Relaxed surfaces of Mn4Sb2O9 (P-1)

Miller indices refer to the conventional cell with roughly a = 16.1 Å, b = 5.4 Å, c = 5.7 Å, alpha = 90.0°, beta = 62.0°, gamma = 120.0°. A slab's termination, or an adsorbate's site, needn't be the most stable one. Unless it was free, the lattice is the bulk crystal's, which may come from another functional.

A (001) slab with O added as an adsorbate (32 Mn, 73 O and 16 Sb atoms, net moment 2 μB), relaxed in r2SCAN+U with the first 36 atoms held:
121
Lattice="5.3466 0 0 0.2796 27.7075 0 0 0 23.3214" pbc="T T F"
Mn 3.941 8.245 6.416
Mn 1.407 22.1 6.416
Mn 1.315 13.166 6.513
Mn 4.127 27.021 6.518
Mn 1.398 3.919 6.664
O 4.733 12.81 6.655
Mn 4.212 17.774 6.662
O 2.198 26.665 6.66
O 4.788 0.97 6.793
O 2.029 8.499 6.768
O 2.307 11.375 6.827
O 2.254 14.824 6.786
O 4.842 22.354 6.767
O 5.119 25.23 6.831
O 2.432 2.288 6.859
O 2.454 5.558 6.879
O 5.015 6.712 6.923
O 4.914 10.017 6.89
O 5.245 16.142 6.853
O 5.267 19.413 6.877
O 2.482 20.566 6.922
O 2.379 23.872 6.892
O 4.773 3.782 6.982
O 2.24 17.636 6.978
Mn 1.297 0.769 7.596
Mn 4.111 14.623 7.591
Sb 1.337 9.924 7.823
Sb 4.149 23.778 7.823
Sb 4.013 11.558 7.942
Sb 1.52 19.22 7.948
Sb 1.478 25.411 7.946
Sb 4.053 5.367 7.951
Sb 3.973 2.224 8.084
Sb 1.44 16.078 8.078
Mn 1.373 6.841 8.226
Mn 4.187 20.696 8.225
O 0.427 11.376 8.926
O 3.24 25.227 8.93
O 2.985 0.799 9.039
O 3.031 10.098 8.974
O 3.316 12.994 9.034
O 0.464 14.646 9.044
O 0.494 23.955 8.98
O 0.775 26.847 9.036
O 3.184 3.857 9.085
O 0.644 17.706 9.077
O 0.282 2.113 9.162
O 0.222 5.3 9.235
O 0.709 8.69 9.227
O 3.101 15.964 9.155
O 3.038 19.154 9.226
O 0.729 20.535 9.249
O 3.523 22.548 9.229
O 3.26 6.676 9.253
Mn 4.073 8.428 9.869
Mn 1.423 13.037 9.937
Mn 1.545 22.288 9.873
Mn 4.222 26.897 9.918
Mn 1.224 3.72 10.188
Mn 4.022 17.575 10.209
Mn 1.304 0.714 10.633
Mn 4.133 14.581 10.609
Mn 3.93 5.252 10.892
Mn 1.387 19.134 10.888
Mn 1.271 9.868 10.963
Mn 4.084 23.763 10.956
O 2.6 26.807 11.526
O 2.231 2.376 11.607
O 4.635 9.599 11.607
O 2.084 11.624 11.571
O 5.116 13.003 11.598
O 2.105 23.49 11.602
O 4.928 25.493 11.621
O 4.627 0.607 11.66
O 2.162 14.454 11.737
O 5.054 16.2 11.659
O 4.888 3.638 11.809
O 2.038 5.295 11.799
O 2.346 17.518 11.765
O 4.839 19.187 11.79
O 4.915 6.909 11.906
O 2.307 8.192 11.86
O 2.372 20.806 11.897
O 5.117 22.088 11.853
Mn 3.969 11.457 12.602
Mn 1.454 25.351 12.611
Sb 3.871 2.196 12.696
Sb 1.37 16.088 12.734
Sb 4.081 26.829 12.848
Sb 1.328 6.726 12.89
Sb 1.291 12.938 12.873
Sb 4.134 20.623 12.878
Sb 4.002 8.365 13.007
Sb 1.462 22.266 13.002
Mn 1.245 3.641 13.214
Mn 4.042 17.551 13.226
O 2.986 0.68 13.758
O 0.571 14.527 13.838
O 0.161 1.999 13.876
O 0.423 8.26 13.946
O 0.335 11.584 13.896
O 2.893 12.752 13.94
O 3.228 22.158 13.94
O 3.19 25.477 13.91
O 0.424 26.809 13.87
O 3.126 3.439 14.022
O 3.034 6.911 14.005
O 2.912 16.025 13.956
O 0.557 17.35 14.022
O 0.491 20.816 13.999
O 0.775 23.711 14.046
O 3.309 9.793 14.058
O 0.614 5.446 14.158
Mn 3.945 14.394 14.155
O 3.412 19.364 14.158
Mn 4.022 5.123 14.318
Mn 1.48 19.016 14.307
Mn 1.394 10.041 14.412
Mn 4.203 23.908 14.439
Mn 1.046 0.56 14.572
O 1.439 0.526 16.115

A (001) slab with O2H added as an adsorbate (1 H, 32 Mn, 74 O and 16 Sb atoms, net moment 1 μB), relaxed in r2SCAN+U with the first 36 atoms held:
123
Lattice="5.3466 0 0 0.2796 27.7075 0 0 0 23.3214" pbc="T T F"
Mn 3.941 8.245 6.416
Mn 1.407 22.1 6.416
Mn 1.315 13.166 6.513
Mn 4.127 27.021 6.518
Mn 1.398 3.919 6.664
O 4.733 12.81 6.655
Mn 4.212 17.774 6.662
O 2.198 26.665 6.66
O 4.788 0.97 6.793
O 2.029 8.499 6.768
O 2.307 11.375 6.827
O 2.254 14.824 6.786
O 4.842 22.354 6.767
O 5.119 25.23 6.831
O 2.432 2.288 6.859
O 2.454 5.558 6.879
O 5.015 6.712 6.923
O 4.914 10.017 6.89
O 5.245 16.142 6.853
O 5.267 19.413 6.877
O 2.482 20.566 6.922
O 2.379 23.872 6.892
O 4.773 3.782 6.982
O 2.24 17.636 6.978
Mn 1.297 0.769 7.596
Mn 4.111 14.623 7.591
Sb 1.337 9.924 7.823
Sb 4.149 23.778 7.823
Sb 4.013 11.558 7.942
Sb 1.52 19.22 7.948
Sb 1.478 25.411 7.946
Sb 4.053 5.367 7.951
Sb 3.973 2.224 8.084
Sb 1.44 16.078 8.078
Mn 1.373 6.841 8.226
Mn 4.187 20.696 8.225
O 0.426 11.376 8.926
O 3.239 25.226 8.93
O 2.984 0.801 9.039
O 3.031 10.098 8.974
O 3.316 12.993 9.035
O 0.464 14.645 9.045
O 0.494 23.954 8.979
O 0.773 26.847 9.032
O 3.183 3.86 9.085
O 0.643 17.705 9.078
O 0.281 2.116 9.165
O 0.225 5.301 9.235
O 0.71 8.689 9.226
O 3.101 15.963 9.156
O 3.038 19.153 9.226
O 3.521 22.546 9.228
O 3.26 6.68 9.252
O 0.728 20.533 9.251
Mn 4.073 8.431 9.863
Mn 1.422 13.036 9.937
Mn 1.54 22.289 9.871
Mn 4.223 26.898 9.923
Mn 1.221 3.721 10.202
Mn 4.021 17.576 10.211
Mn 1.304 0.721 10.641
Mn 4.133 14.581 10.607
Mn 3.93 5.249 10.879
Mn 1.383 19.134 10.887
Mn 1.275 9.863 10.962
Mn 4.076 23.759 10.956
O 2.587 26.816 11.532
O 2.242 2.381 11.614
O 4.638 9.591 11.604
O 2.085 11.619 11.573
O 5.118 13 11.596
O 2.095 23.486 11.6
O 4.911 25.489 11.614
O 4.625 0.599 11.659
O 2.164 14.452 11.74
O 5.051 16.196 11.661
O 4.887 3.652 11.825
O 2.052 5.293 11.811
O 2.342 17.518 11.768
O 4.837 19.182 11.794
O 4.914 6.896 11.923
O 2.308 8.19 11.864
O 2.368 20.802 11.9
O 5.112 22.083 11.853
Mn 3.97 11.456 12.601
Mn 1.437 25.355 12.605
Sb 3.885 2.188 12.706
Sb 1.367 16.087 12.736
Sb 1.333 6.722 12.899
Sb 1.292 12.936 12.873
Sb 4.13 20.621 12.88
Sb 4.069 26.826 12.852
Sb 4.004 8.365 13.01
Sb 1.457 22.264 13.003
Mn 1.254 3.619 13.23
Mn 4.04 17.551 13.229
O 2.992 0.683 13.769
O 0.571 14.524 13.838
O 0.16 1.982 13.878
O 0.425 8.259 13.949
O 0.334 11.582 13.896
O 2.894 12.749 13.941
O 3.224 22.156 13.94
O 3.164 25.468 13.897
O 0.383 26.765 13.893
O 3.131 3.423 14.046
O 3.035 6.918 14.015
O 2.909 16.024 13.959
O 0.553 17.344 14.026
O 0.488 20.812 14.001
O 3.313 9.797 14.058
Mn 3.944 14.394 14.145
O 0.768 23.702 14.052
Mn 4.029 5.121 14.225
O 0.627 5.44 14.169
O 3.41 19.362 14.161
Mn 1.476 19.014 14.294
Mn 1.397 10.041 14.403
Mn 4.198 23.916 14.426
Mn 1.044 0.51 14.624
O 1.866 27.421 16.223
O 1.702 1.126 16.53
H 0.919 1.289 17.078

A (001) slab with O2H added as an adsorbate (1 H, 32 Mn, 74 O and 16 Sb atoms, net moment 1 μB), relaxed in r2SCAN+U with the first 36 atoms held:
123
Lattice="5.3466 0 0 0.2796 27.7075 0 0 0 23.3214" pbc="T T F"
Mn 3.941 8.245 6.416
Mn 1.407 22.1 6.416
Mn 1.315 13.166 6.513
Mn 4.127 27.021 6.518
Mn 1.398 3.919 6.664
O 4.733 12.81 6.655
Mn 4.212 17.774 6.662
O 2.198 26.665 6.66
O 4.788 0.97 6.793
O 2.029 8.499 6.768
O 2.307 11.375 6.827
O 2.254 14.824 6.786
O 4.842 22.354 6.767
O 5.119 25.23 6.831
O 2.432 2.288 6.859
O 2.454 5.558 6.879
O 5.015 6.712 6.923
O 4.914 10.017 6.89
O 5.245 16.142 6.853
O 5.267 19.413 6.877
O 2.482 20.566 6.922
O 2.379 23.872 6.892
O 4.773 3.782 6.982
O 2.24 17.636 6.978
Mn 1.297 0.769 7.596
Mn 4.111 14.623 7.591
Sb 1.337 9.924 7.823
Sb 4.149 23.778 7.823
Sb 4.013 11.558 7.942
Sb 1.52 19.22 7.948
Sb 1.478 25.411 7.946
Sb 4.053 5.367 7.951
Sb 3.973 2.224 8.084
Sb 1.44 16.078 8.078
Mn 1.373 6.841 8.226
Mn 4.187 20.696 8.225
O 0.427 11.378 8.926
O 3.241 25.226 8.932
O 2.985 0.797 9.038
O 3.031 10.099 8.974
O 3.316 12.995 9.034
O 0.464 14.647 9.046
O 0.494 23.954 8.98
O 0.776 26.843 9.039
O 3.182 3.856 9.084
O 0.644 17.707 9.078
O 0.283 2.11 9.16
O 0.223 5.3 9.233
O 0.709 8.692 9.227
O 3.101 15.965 9.155
O 3.038 19.154 9.227
O 0.73 20.537 9.249
O 3.522 22.546 9.228
O 3.259 6.678 9.252
Mn 4.073 8.428 9.868
Mn 1.422 13.036 9.937
Mn 1.545 22.29 9.876
Mn 4.223 26.899 9.921
Mn 1.217 3.719 10.197
Mn 4.024 17.575 10.209
Mn 1.305 0.711 10.637
Mn 4.133 14.581 10.608
Mn 3.925 5.253 10.889
Mn 1.392 19.134 10.885
Mn 4.087 23.766 10.946
Mn 1.271 9.867 10.963
O 2.612 26.807 11.537
O 2.226 2.364 11.619
O 4.634 9.601 11.605
O 2.084 11.623 11.572
O 5.118 13.004 11.598
O 2.112 23.499 11.61
O 4.934 25.479 11.633
O 4.635 0.611 11.659
O 2.165 14.455 11.739
O 5.055 16.199 11.66
O 4.883 3.639 11.798
O 2.028 5.296 11.788
O 2.347 17.519 11.768
O 4.844 19.187 11.787
O 4.912 6.913 11.901
O 2.306 8.193 11.857
O 2.378 20.81 11.892
O 5.122 22.093 11.855
Mn 3.969 11.456 12.603
Mn 1.463 25.368 12.637
Sb 3.871 2.203 12.7
Sb 1.371 16.087 12.735
Sb 4.103 26.834 12.847
Sb 1.326 6.725 12.884
Sb 1.292 12.937 12.873
Sb 4.139 20.622 12.874
Sb 4.001 8.365 13.005
Sb 1.469 22.268 13.001
Mn 1.234 3.641 13.222
Mn 4.044 17.549 13.226
O 3.018 0.675 13.78
O 0.573 14.527 13.839
O 0.116 2.044 13.908
O 0.422 8.262 13.941
O 0.334 11.585 13.898
O 2.894 12.751 13.941
O 3.234 22.154 13.939
O 3.202 25.507 13.95
O 0.42 26.813 13.889
O 3.111 3.455 14.013
O 3.031 6.911 13.999
O 2.913 16.026 13.959
O 0.557 17.348 14.023
O 0.497 20.816 13.995
O 3.308 9.793 14.058
Mn 3.946 14.394 14.148
O 0.791 23.708 14.058
O 0.609 5.453 14.158
O 3.417 19.365 14.154
Mn 4.022 5.123 14.324
Mn 1.485 19.014 14.295
Mn 1.393 10.04 14.407
Mn 4.211 23.908 14.392
Mn 1.024 0.608 14.64
H 2.97 0.034 16.03
O 1.616 1.359 16.239
O 2.322 27.691 16.331

A (001) slab (32 Mn, 72 O and 16 Sb atoms), relaxed in r2SCAN+U with the first 36 atoms held:
120
Lattice="5.3466 0 0 0.2796 27.7075 0 0 0 23.3214" pbc="T T F"
Mn 3.941 8.245 6.416
Mn 1.407 22.1 6.416
Mn 1.315 13.166 6.513
Mn 4.127 27.021 6.518
Mn 1.398 3.919 6.664
O 4.733 12.81 6.655
Mn 4.212 17.774 6.662
O 2.198 26.665 6.66
O 4.788 0.97 6.793
O 2.029 8.499 6.768
O 2.307 11.375 6.827
O 2.254 14.824 6.786
O 4.842 22.354 6.767
O 5.119 25.23 6.831
O 2.432 2.288 6.859
O 2.454 5.558 6.879
O 5.015 6.712 6.923
O 4.914 10.017 6.89
O 5.245 16.142 6.853
O 5.267 19.413 6.877
O 2.482 20.566 6.922
O 2.379 23.872 6.892
O 4.773 3.782 6.982
O 2.24 17.636 6.978
Mn 1.297 0.769 7.596
Mn 4.111 14.623 7.591
Sb 1.337 9.924 7.823
Sb 4.149 23.778 7.823
Sb 4.013 11.558 7.942
Sb 1.52 19.22 7.948
Sb 1.478 25.411 7.946
Sb 4.053 5.367 7.951
Sb 3.973 2.224 8.084
Sb 1.44 16.078 8.078
Mn 1.373 6.841 8.226
Mn 4.187 20.696 8.225
O 0.427 11.377 8.927
O 3.239 25.23 8.931
O 3.03 10.1 8.975
O 3.315 12.995 9.033
O 0.464 14.648 9.045
O 0.496 23.953 8.977
O 0.78 26.847 9.039
O 2.996 0.794 9.051
O 3.179 3.853 9.083
O 0.644 17.706 9.077
O 0.288 2.113 9.161
O 0.223 5.301 9.23
O 0.707 8.691 9.225
O 3.101 15.965 9.156
O 3.038 19.154 9.225
O 0.727 20.534 9.249
O 3.52 22.545 9.226
O 3.258 6.679 9.251
Mn 4.072 8.431 9.869
Mn 1.422 13.039 9.936
Mn 1.539 22.285 9.871
Mn 4.232 26.892 9.941
Mn 1.209 3.724 10.215
Mn 4.022 17.577 10.211
Mn 1.317 0.73 10.615
Mn 4.131 14.584 10.608
Mn 3.92 5.271 10.887
Mn 1.384 19.127 10.886
Mn 1.267 9.879 10.956
Mn 4.08 23.735 10.955
O 4.632 9.619 11.598
O 2.081 11.632 11.571
O 5.115 13.01 11.597
O 2.098 23.475 11.602
O 4.897 25.482 11.58
O 2.585 26.859 11.599
O 4.694 0.601 11.741
O 2.241 2.344 11.665
O 2.162 14.458 11.741
O 5.052 16.198 11.661
O 4.878 3.661 11.776
O 2.025 5.313 11.788
O 2.31 8.21 11.846
O 2.342 17.517 11.772
O 4.835 19.172 11.785
O 4.913 6.934 11.892
O 2.377 20.791 11.894
O 5.12 22.068 11.85
Mn 3.966 11.467 12.6
Mn 1.436 25.322 12.607
Sb 3.903 2.231 12.742
Sb 1.367 16.086 12.738
Sb 1.326 6.751 12.877
Sb 1.288 12.942 12.873
Sb 4.137 20.608 12.879
Sb 4.103 26.795 12.878
Sb 4.002 8.387 12.999
Sb 1.468 22.242 13.003
Mn 1.233 3.685 13.233
Mn 4.041 17.542 13.228
O 3.102 0.674 13.844
O 0.568 14.529 13.841
O 0.425 8.289 13.93
O 0.327 11.596 13.9
O 2.887 12.754 13.944
O 3.237 22.144 13.934
O 3.142 25.452 13.91
O 0.357 26.609 13.949
O 0.098 2.165 13.966
O 3.09 3.484 14.036
O 3.033 6.934 13.992
O 2.907 16.024 13.964
O 0.551 17.341 14.03
O 0.498 20.788 13.994
O 3.31 9.812 14.054
O 0.777 23.665 14.062
Mn 1.132 0.539 14.174
O 0.606 5.497 14.163
Mn 3.943 14.394 14.154
O 3.417 19.353 14.164
Mn 4.024 5.144 14.304
Mn 1.489 18.997 14.308
Mn 1.398 10.059 14.408
Mn 4.211 23.912 14.412
